Relaxed surfaces of NiAs2O6 (P-31m)

Miller indices refer to the conventional cell with roughly a = 4.8 Å, c = 4.4 Å. A slab's termination, or an adsorbate's site, needn't be the most stable one. Unless it was free, the lattice is the bulk crystal's, which may come from another functional.

A (10-12) slab (32 As, 16 Ni and 96 O atoms), relaxed in r2SCAN+U with the first 44 atoms held:
144
Lattice="9.5486 0 0 0 18.7798 0 0 0 21.6296" pbc="T T F"
O 2.798 8.195 5.665
O 7.572 8.194 5.665
O 2.798 17.584 5.665
O 7.572 17.584 5.665
O 2.01 1.776 5.909
O 6.783 1.776 5.91
O 2.01 11.166 5.909
O 6.783 11.165 5.909
O 0.865 6.499 6.313
O 5.639 6.498 6.313
O 0.864 15.888 6.314
O 5.639 15.888 6.313
As 2.69 0.369 6.503
As 7.464 0.369 6.503
As 2.691 9.759 6.503
As 7.465 9.758 6.503
Ni 2.377 3.55 6.794
Ni 7.151 3.549 6.794
O 3.232 5.502 6.766
O 8.007 5.503 6.766
Ni 2.377 12.939 6.794
Ni 7.15 12.937 6.794
O 3.232 14.892 6.766
O 8.006 14.893 6.766
O 4.196 0.707 7.07
O 8.971 0.707 7.069
As 2.32 7.145 7.119
As 7.094 7.145 7.119
O 4.197 10.096 7.07
O 8.971 10.097 7.069
As 2.32 16.535 7.119
As 7.094 16.535 7.119
O 0.605 4.099 7.541
O 5.379 4.099 7.541
O 0.605 13.489 7.541
O 5.379 13.489 7.541
As 4.749 5.89 7.745
As 9.523 5.891 7.745
O 1.723 8.847 7.695
O 6.498 8.847 7.695
As 4.749 15.281 7.745
As 9.523 15.281 7.745
O 1.723 18.236 7.695
O 6.497 18.237 7.695
O 3.864 7.432 8.089
O 8.638 7.432 8.089
O 3.864 16.822 8.09
O 8.638 16.822 8.09
O 3.234 2.834 8.434
O 8.008 2.835 8.434
O 3.234 12.224 8.434
O 8.008 12.224 8.434
O 1.497 6.44 8.621
O 6.272 6.44 8.621
O 1.497 15.83 8.621
O 6.272 15.83 8.621
Ni 0.035 9.328 8.751
Ni 4.809 9.328 8.751
Ni 0.035 18.718 8.751
Ni 4.809 18.718 8.751
O 0.89 1.866 9.013
O 5.664 1.866 9.013
O 0.889 11.256 9.013
O 5.664 11.255 9.013
As 0.005 3.469 9.16
As 4.779 3.468 9.16
As 0.005 12.858 9.16
As 4.779 12.858 9.16
O 4.094 5.139 9.289
O 8.868 5.14 9.289
O 4.094 14.529 9.289
O 8.868 14.53 9.289
O 3.061 0.611 9.849
O 7.836 0.611 9.849
O 3.061 10.001 9.849
O 7.836 10.001 9.849
As 2.377 2.282 9.978
As 7.151 2.283 9.978
As 2.377 11.672 9.978
As 7.151 11.672 9.978
O 1.492 3.885 10.125
O 6.266 3.885 10.125
O 1.492 13.275 10.125
O 6.266 13.275 10.125
Ni 2.347 5.812 10.387
Ni 7.122 5.814 10.388
Ni 2.347 15.202 10.387
Ni 7.121 15.202 10.387
O 0.884 8.7 10.517
O 5.658 8.7 10.516
O 0.884 18.09 10.517
O 5.659 18.09 10.517
O 3.922 2.916 10.704
O 8.696 2.917 10.704
O 3.922 12.306 10.704
O 8.696 12.306 10.704
O 3.292 7.708 11.048
O 8.066 7.708 11.047
O 3.293 17.098 11.048
O 8.067 17.098 11.048
O 0.658 6.293 11.444
O 5.433 6.293 11.443
As 2.407 9.249 11.392
As 7.181 9.249 11.392
O 0.659 15.683 11.444
O 5.433 15.684 11.443
As 2.407 18.639 11.392
As 7.181 18.639 11.392
O 1.777 1.651 11.597
O 6.551 1.652 11.597
O 1.777 11.041 11.597
O 6.551 11.041 11.597
As 0.061 7.996 12.019
As 4.836 7.995 12.019
As 0.062 17.385 12.019
As 4.836 17.385 12.019
O 2.96 5.043 12.068
O 7.733 5.043 12.069
O 2.96 14.434 12.069
O 7.733 14.433 12.069
Ni 0.005 2.202 12.344
Ni 4.78 2.202 12.344
Ni 0.005 11.593 12.344
Ni 4.779 11.592 12.344
O 3.924 0.248 12.372
O 8.698 0.248 12.372
O 3.924 9.637 12.372
O 8.698 9.637 12.371
As 4.466 5.381 12.635
As 9.239 5.382 12.635
As 4.466 14.771 12.635
As 9.239 14.772 12.635
O 1.517 8.642 12.824
O 6.291 8.642 12.824
O 1.517 18.032 12.824
O 6.292 18.032 12.824
O 0.372 3.975 13.229
O 5.147 3.975 13.228
O 0.372 13.364 13.229
O 5.148 13.364 13.228
O 4.358 6.946 13.473
O 9.131 6.946 13.473
O 4.359 16.336 13.473
O 9.131 16.336 13.473
